Relaxed crystal structures

RuNb2O5 (Imm2), relaxed in r2SCAN:
{"group": "Imm2", "cell": {"a": 5.651, "b": 7.642, "c": 5.461}, "sites": [["Ru", "2a", 0, 0, 0], ["Nb", "4d", 0, 0.2735, 0.2477], ["O", "2b", 0, 0.5, 0.1018], ["O", "8e", 0.2484, 0.1946, 0.9773]]}

RuNb2O5 (Cmcm), relaxed in r2SCAN:
{"group": "Cmcm", "cell": {"a": 4.131, "b": 9.773, "c": 9.657}, "sites": [["Ru", "4c", 0, 0.2026, 0.25], ["Nb", "8f", 0, 0.1584, 0.5495], ["O", "4c", 0, 0.753, 0.25], ["O", "8f", 0, 0.0459, 0.1137], ["O", "8f", 0, 0.3444, 0.0764]]}

RuNb2O5 (C2/m), relaxed in r2SCAN:
{"group": "C2/m", "cell": {"a": 146.876, "b": 3.846, "c": 3.956, "beta": 89.63}, "sites": [["Ru", "2b", 0, 0.5, 0], ["Ru", "2c", 0, 0, 0.5], ["Ru", "4i", 0.0128, 0, -0.0031], ["Ru", "4i", 0.0131, 0.5, 0.4969], ["Ru", "4i", 0.0244, 0.5, -0.0044], ["Ru", "4i", 0.0245, 0, 0.4934], ["Nb", "4i", 0.0396, 0, -0.0239], ["Nb", "4i", 0.0655, 0, 0.9077], ["Nb", "4i", 0.0837, 0.5, 0.0353], ["Nb", "4i", 0.1094, 0.5, 0.9134], ["Nb", "4i", 0.1275, 0, 0.0424], ["Nb", "4i", 0.1532, 0, 0.9208], ["Nb", "4i", 0.1714, 0.5, 0.0498], ["Nb", "4i", 0.1971, 0.5, 0.9281], ["Nb", "4i", 0.2152, 0, 0.0571], ["Nb", "4i", 0.2409, 0, 0.9355], ["O", "4i", 0.0526, 0, -0.0344], ["O", "4i", 0.0965, 0.5, -0.0258], ["O", "4i", 0.1404, 0, -0.0184], ["O", "4i", 0.1842, 0.5, -0.011], ["O", "4i", 0.2281, 0, -0.0037], ["O", "4i", 0.0385, 0, 0.4854], ["O", "4i", 0.0656, 0, 0.4574], ["O", "4i", 0.0834, 0.5, 0.4847], ["O", "4i", 0.1096, 0.5, 0.464], ["O", "4i", 0.1273, 0, 0.4918], ["O", "4i", 0.1535, 0, 0.4714], ["O", "4i", 0.1711, 0.5, 0.4991], ["O", "4i", 0.1973, 0.5, 0.4788], ["O", "4i", 0.215, 0, 0.5065], ["O", "4i", 0.2412, 0, 0.4861], ["O", "4i", 0.0384, 0.5, 0.0091], ["O", "4i", 0.0689, 0.5, -0.034], ["O", "4i", 0.0803, 0, -0.0237], ["O", "4i", 0.1127, 0, -0.0275], ["O", "4i", 0.1242, 0.5, -0.0167], ["O", "4i", 0.1566, 0.5, -0.0201], ["O", "4i", 0.168, 0, -0.0094], ["O", "4i", 0.2004, 0, -0.0128], ["O", "4i", 0.2119, 0.5, -0.002], ["O", "4i", 0.2443, 0.5, -0.0054]]}

RuNb2O5 (P-1), relaxed in r2SCAN:
{"group": "P-1", "cell": {"a": 29.496, "b": 4.907, "c": 5.491, "alpha": 90.06, "beta": 87.63, "gamma": 91.02}, "sites": [["Ru", "2i", 0.4676, 0.8247, -0.003], ["Ru", "2i", 0.4667, 0.8289, 0.4949], ["Ru", "2i", 0.4647, 0.3333, 0.2718], ["Ru", "2i", 0.4681, 0.3497, 0.7575], ["Nb", "2i", 0.3706, 0.0274, 0.1482], ["Nb", "2i", 0.383, 0.5325, 0.6535], ["Nb", "2i", 0.2608, 0.5463, 0.8307], ["Nb", "2i", 0.2541, 0.0281, 0.336], ["Nb", "2i", 0.1638, 0.5158, 0.4918], ["Nb", "2i", 0.1652, 0.0326, -0.0161], ["Nb", "2i", 0.0469, 0.0146, 0.1731], ["Nb", "2i", 0.046, 0.4955, 0.6743], ["O", "2i", 0.3137, 0.8875, 0.2445], ["O", "2i", 0.3196, 0.6643, 0.7423], ["O", "2i", 0.3625, 0.2215, 0.8666], ["O", "2i", 0.3908, 0.3444, 0.3373], ["O", "2i", 0.2709, 0.3412, 0.0976], ["O", "2i", 0.2703, 0.2264, 0.5964], ["O", "2i", 0.3967, 0.8557, 0.4708], ["O", "2i", 0.3997, 0.741, -0.0268], ["O", "2i", 0.2299, 0.7056, 0.5053], ["O", "2i", 0.23, 0.8521, -0.0013], ["O", "2i", 0.1052, 0.3668, 0.5796], ["O", "2i", 0.1058, 0.1563, 0.0809], ["O", "2i", 0.1524, 0.7111, 0.2259], ["O", "2i", 0.1512, 0.8256, 0.7234], ["O", "2i", 0.059, 0.8137, 0.4359], ["O", "2i", 0.0591, 0.6998, 0.9361], ["O", "2i", 0.1921, 0.3436, 0.8199], ["O", "2i", 0.1917, 0.2, 0.3206], ["O", "2i", 0.0189, 0.1797, 0.8407], ["O", "2i", 0.0188, 0.3249, 0.3401]]}

RuNb2O5 (Cm), relaxed in r2SCAN:
{"group": "Cm", "cell": {"a": 148.079, "b": 3.817, "c": 3.952, "beta": 89.51}, "sites": [["Ru", "2a", 0, 0.5, 0], ["Ru", "2a", -0.0001, 0, 0.4973], ["Ru", "2a", 0.0112, 0, -0.0075], ["Ru", "2a", 0.0113, 0.5, 0.4955], ["Ru", "2a", 0.0244, 0.5, -0.0107], ["Ru", "2a", 0.0244, 0, 0.4905], ["Ru", "2a", 0.0364, 0, -0.0145], ["Ru", "2a", 0.0373, 0.5, 0.487], ["Ru", "2a", 0.0484, 0.5, -0.0168], ["Ru", "2a", 0.0492, 0, 0.4813], ["Nb", "2a", 0.0628, 0, 0.9762], ["O", "2a", 0.0629, 0, 0.4789], ["O", "2a", 0.0666, 0.5, -0.0161], ["Nb", "2a", 0.0813, 0.5, 0.0414], ["Nb", "2a", 0.1068, 0.5, 0.9195], ["O", "2a", 0.094, 0.5, -0.0193], ["O", "2a", 0.0809, 0.5, 0.4936], ["O", "2a", 0.107, 0.5, 0.4694], ["O", "2a", 0.0777, 0, -0.0112], ["O", "2a", 0.1101, 0, -0.0208], ["Nb", "2a", 0.125, 0, 0.0459], ["Nb", "2a", 0.1505, 0, 0.9249], ["O", "2a", 0.1377, 0, -0.0139], ["O", "2a", 0.1247, 0, 0.4963], ["O", "2a", 0.1507, 0, 0.4748], ["O", "2a", 0.1215, 0.5, -0.0136], ["O", "2a", 0.1538, 0.5, -0.0155], ["Nb", "2a", 0.1687, 0.5, 0.0512], ["Nb", "2a", 0.1942, 0.5, 0.9301], ["O", "2a", 0.1814, 0.5, -0.0086], ["O", "2a", 0.1684, 0.5, 0.5017], ["O", "2a", 0.1943, 0.5, 0.4801], ["O", "2a", 0.1652, 0, -0.0082], ["O", "2a", 0.1975, 0, -0.0103], ["Nb", "2a", 0.2124, 0, 0.0565], ["Nb", "2a", 0.2379, 0, 0.9354], ["O", "2a", 0.2251, 0, -0.0033], ["O", "2a", 0.212, 0, 0.507], ["O", "2a", 0.238, 0, 0.4854], ["O", "2a", 0.2089, 0.5, -0.0029], ["O", "2a", 0.2412, 0.5, -0.005], ["Nb", "2a", 0.256, 0.5, 0.0617], ["Nb", "2a", 0.2816, 0.5, 0.9406], ["O", "2a", 0.2688, 0.5, 0.0019], ["O", "2a", 0.2557, 0.5, 0.5121], ["O", "2a", 0.2817, 0.5, 0.4906], ["O", "2a", 0.2526, 0, 0.0023], ["O", "2a", 0.2849, 0, 0.0002], ["Nb", "2a", 0.2997, 0, 0.0668], ["Nb", "2a", 0.3253, 0, 0.9458], ["O", "2a", 0.3124, 0, 0.0071], ["O", "2a", 0.2994, 0, 0.5173], ["O", "2a", 0.3254, 0, 0.4958], ["O", "2a", 0.2963, 0.5, 0.0075], ["O", "2a", 0.3286, 0.5, 0.0054], ["Nb", "2a", 0.3434, 0.5, 0.072], ["Nb", "2a", 0.369, 0.5, 0.9511], ["O", "2a", 0.3561, 0.5, 0.0123], ["O", "2a", 0.3431, 0.5, 0.5225], ["O", "2a", 0.3691, 0.5, 0.501], ["O", "2a", 0.34, 0, 0.0126], ["O", "2a", 0.3723, 0, 0.0106], ["Nb", "2a", 0.3871, 0, 0.0772], ["Nb", "2a", 0.4126, 0, 0.9563], ["O", "2a", 0.3998, 0, 0.0175], ["O", "2a", 0.3868, 0, 0.5277], ["O", "2a", 0.4128, 0, 0.5063], ["O", "2a", 0.3837, 0.5, 0.0178], ["O", "2a", 0.416, 0.5, 0.0159], ["Nb", "2a", 0.4308, 0.5, 0.0826], ["Nb", "2a", 0.4563, 0.5, 0.9613], ["O", "2a", 0.4435, 0.5, 0.0228], ["O", "2a", 0.4305, 0.5, 0.533], ["O", "2a", 0.4565, 0.5, 0.5112], ["O", "2a", 0.4274, 0, 0.0232], ["O", "2a", 0.4597, 0, 0.0212], ["Nb", "2a", 0.4745, 0, 0.0825], ["O", "2a", 0.4872, 0, 0.029], ["O", "2a", 0.4744, 0, 0.5363], ["O", "2a", 0.471, 0.5, 0.0254]]}

RuNb2O5 (P-1), relaxed in r2SCAN:
{"group": "P-1", "cell": {"a": 73.335, "b": 3.895, "c": 3.906, "alpha": 90, "beta": 89.98, "gamma": 88.48}, "sites": [["Ru", "1c", 0, 0.5, 0], ["Ru", "1b", 0, 0, 0.5], ["Ru", "2i", 0.0256, 0.9872, -0.0002], ["Ru", "2i", 0.0263, 0.4868, 0.4999], ["Ru", "2i", 0.049, 0.4755, -0.0003], ["Ru", "2i", 0.049, 0.9755, 0.4998], ["Nb", "2i", 0.0794, 0.9601, 0.999], ["Nb", "2i", 0.1314, 0.9339, 0.9457], ["Nb", "2i", 0.1674, 0.4161, 0.059], ["Nb", "2i", 0.219, 0.3322, -0.0013], ["Nb", "2i", 0.255, 0.424, 0.4985], ["Nb", "2i", 0.3066, 0.3399, 0.5585], ["Nb", "2i", 0.3427, 0.8219, 0.4445], ["Nb", "2i", 0.3943, 0.8546, 0.5045], ["Nb", "2i", 0.4303, 0.7268, 0.0042], ["Nb", "2i", 0.482, 0.7592, 0.9432], ["O", "2i", 0.1055, 0.9468, -0.0053], ["O", "2i", 0.1932, 0.3937, 0.0091], ["O", "2i", 0.2808, 0.3626, 0.5087], ["O", "2i", 0.3685, 0.819, 0.4944], ["O", "2i", 0.4562, 0.7625, -0.0065], ["O", "2i", 0.0769, 0.9616, 0.4989], ["O", "2i", 0.1316, 0.9337, 0.4874], ["O", "2i", 0.1672, 0.4179, 0.5169], ["O", "2i", 0.2192, 0.8724, -0.0033], ["O", "2i", 0.2548, 0.8838, 0.4965], ["O", "2i", 0.3068, 0.338, 0.0165], ["O", "2i", 0.3425, 0.82, -0.0135], ["O", "2i", 0.3946, 0.3142, 0.5065], ["O", "2i", 0.4301, 0.2672, 0.0064], ["O", "2i", 0.4822, 0.761, 0.4853], ["O", "2i", 0.077, 0.4613, -0.0003], ["O", "2i", 0.1379, 0.4305, -0.0047], ["O", "2i", 0.1608, 0.9193, 0.0094], ["O", "2i", 0.2256, 0.3761, 0.4987], ["O", "2i", 0.2484, 0.3801, -0.0014], ["O", "2i", 0.3132, 0.8367, 0.5094], ["O", "2i", 0.3361, 0.3252, 0.4936], ["O", "2i", 0.4009, 0.8042, 0.0043], ["O", "2i", 0.4238, 0.7773, 0.5042], ["O", "2i", 0.4886, 0.256, -0.0077]]}

Ru2Nb2O5 (P21/m), relaxed in r2SCAN:
{"group": "P2_1/m", "cell": {"a": 16.218, "b": 3.931, "c": 3.958, "beta": 89.93}, "sites": [["Ru", "2e", 0.051, 0.75, -0.0003], ["Ru", "2e", 0.0481, 0.25, 0.4999], ["Nb", "2e", 0.1858, 0.25, -0.0016], ["Nb", "2e", 0.4202, 0.25, 0.9347], ["O", "2e", 0.1748, 0.25, 0.4982], ["O", "2e", 0.1775, 0.75, -0.0008], ["O", "2e", 0.3036, 0.25, -0.0076], ["O", "2e", 0.4209, 0.25, 0.4852], ["O", "2e", 0.448, 0.75, -0.0091]]}

RuNb2O5 (P21/m), relaxed in r2SCAN:
{"group": "P2_1/m", "cell": {"a": 29.104, "b": 3.89, "c": 3.965, "beta": 89.7}, "sites": [["Ru", "2e", 0.0282, 0.75, -0.0011], ["Ru", "2e", 0.0274, 0.25, 0.4991], ["Nb", "2e", 0.1045, 0.25, 0.995], ["Nb", "2e", 0.2351, 0.25, 0.928], ["Nb", "2e", 0.3252, 0.75, 0.0588], ["Nb", "2e", 0.455, 0.75, 0.934], ["O", "2e", 0.0983, 0.25, 0.4951], ["O", "2e", 0.0989, 0.75, -0.0037], ["O", "2e", 0.1701, 0.25, -0.013], ["O", "2e", 0.2356, 0.25, 0.4793], ["O", "2e", 0.2512, 0.75, -0.0142], ["O", "2e", 0.3092, 0.25, 0.0005], ["O", "2e", 0.3241, 0.75, 0.5068], ["O", "2e", 0.3901, 0.75, -0.0037], ["O", "2e", 0.4561, 0.75, 0.4861], ["O", "2e", 0.4709, 0.25, -0.0076]]}

RuNb2O5 (P-1), relaxed in r2SCAN:
{"group": "P-1", "cell": {"a": 58.672, "b": 3.91, "c": 3.897, "alpha": 90, "beta": 89.99, "gamma": 89.96}, "sites": [["Ru", "2i", 0.0177, 0.2495, -0.0001], ["Ru", "2i", 0.0184, 0.7496, 0.4999], ["Ru", "2i", 0.0459, 0.2493, 0.4998], ["Ru", "2i", 0.0458, 0.7494, -0.0002], ["Nb", "2i", 0.0843, 0.2482, -0.0005], ["Nb", "2i", 0.1492, 0.193, -0.0016], ["Nb", "2i", 0.1941, 0.3079, 0.4978], ["Nb", "2i", 0.2586, 0.246, 0.556], ["Nb", "2i", 0.3035, 0.7456, 0.4453], ["Nb", "2i", 0.368, 0.8064, 0.5039], ["Nb", "2i", 0.413, 0.6904, 0.0038], ["Nb", "2i", 0.4776, 0.7506, 0.9448], ["O", "2i", 0.0812, 0.2489, 0.4996], ["O", "2i", 0.081, 0.748, -0.0001], ["O", "2i", 0.1168, 0.2432, -0.001], ["O", "2i", 0.2264, 0.257, 0.5072], ["O", "2i", 0.3358, 0.7559, 0.4942], ["O", "2i", 0.4453, 0.7409, -0.0062], ["O", "2i", 0.1495, 0.7355, -0.0018], ["O", "2i", 0.1573, 0.2433, 0.4984], ["O", "2i", 0.1939, 0.765, 0.4963], ["O", "2i", 0.1859, 0.2577, -0.002], ["O", "2i", 0.2589, 0.2439, 0.0154], ["O", "2i", 0.2668, 0.746, 0.5087], ["O", "2i", 0.3033, 0.7433, 0.9859], ["O", "2i", 0.2954, 0.2456, 0.4927], ["O", "2i", 0.3683, 0.2636, 0.5055], ["O", "2i", 0.3763, 0.7566, 0.0037], ["O", "2i", 0.4128, 0.2332, 0.0054], ["O", "2i", 0.4048, 0.7402, 0.5036], ["O", "2i", 0.4778, 0.7525, 0.4854], ["O", "2i", 0.4857, 0.2505, -0.0079]]}

RuNb2O5 (P-1), relaxed in r2SCAN:
{"group": "P-1", "cell": {"a": 3.895, "b": 3.954, "c": 43.676, "alpha": 90.25, "beta": 92.58, "gamma": 89.99}, "sites": [["Ru", "2i", 0.2299, 0.2417, 0.4603], ["Ru", "2i", 0.2494, 0.7276, 0.4989], ["Ru", "2i", 0.2701, 0.2469, 0.5398], ["Nb", "2i", 0.0863, 0.1944, 0.1766], ["Nb", "2i", 0.1303, 0.3162, 0.2632], ["Nb", "2i", 0.2953, 0.7479, 0.5896], ["Nb", "2i", 0.3394, 0.8118, 0.6768], ["Nb", "2i", 0.4298, 0.7495, 0.9702], ["Nb", "2i", 0.4446, 0.6775, 0.8836], ["O", "2i", 0.0293, 0.2494, 0.0294], ["O", "2i", 0.0613, 0.2668, 0.1273], ["O", "2i", 0.086, 0.7447, 0.1758], ["O", "2i", 0.1084, 0.2554, 0.2199], ["O", "2i", 0.1307, 0.7658, 0.2639], ["O", "2i", 0.1553, 0.2446, 0.3125], ["O", "2i", 0.2064, 0.2504, 0.4137], ["O", "2i", 0.2936, 0.2495, 0.5863], ["O", "2i", 0.3175, 0.7544, 0.6334], ["O", "2i", 0.3395, 0.2621, 0.6771], ["O", "2i", 0.3643, 0.7407, 0.7262], ["O", "2i", 0.419, 0.7492, 0.8341], ["O", "2i", 0.4452, 0.2274, 0.8834], ["O", "2i", 0.4576, 0.7361, 0.9269], ["O", "2i", 0.4811, 0.2493, 0.9807]]}
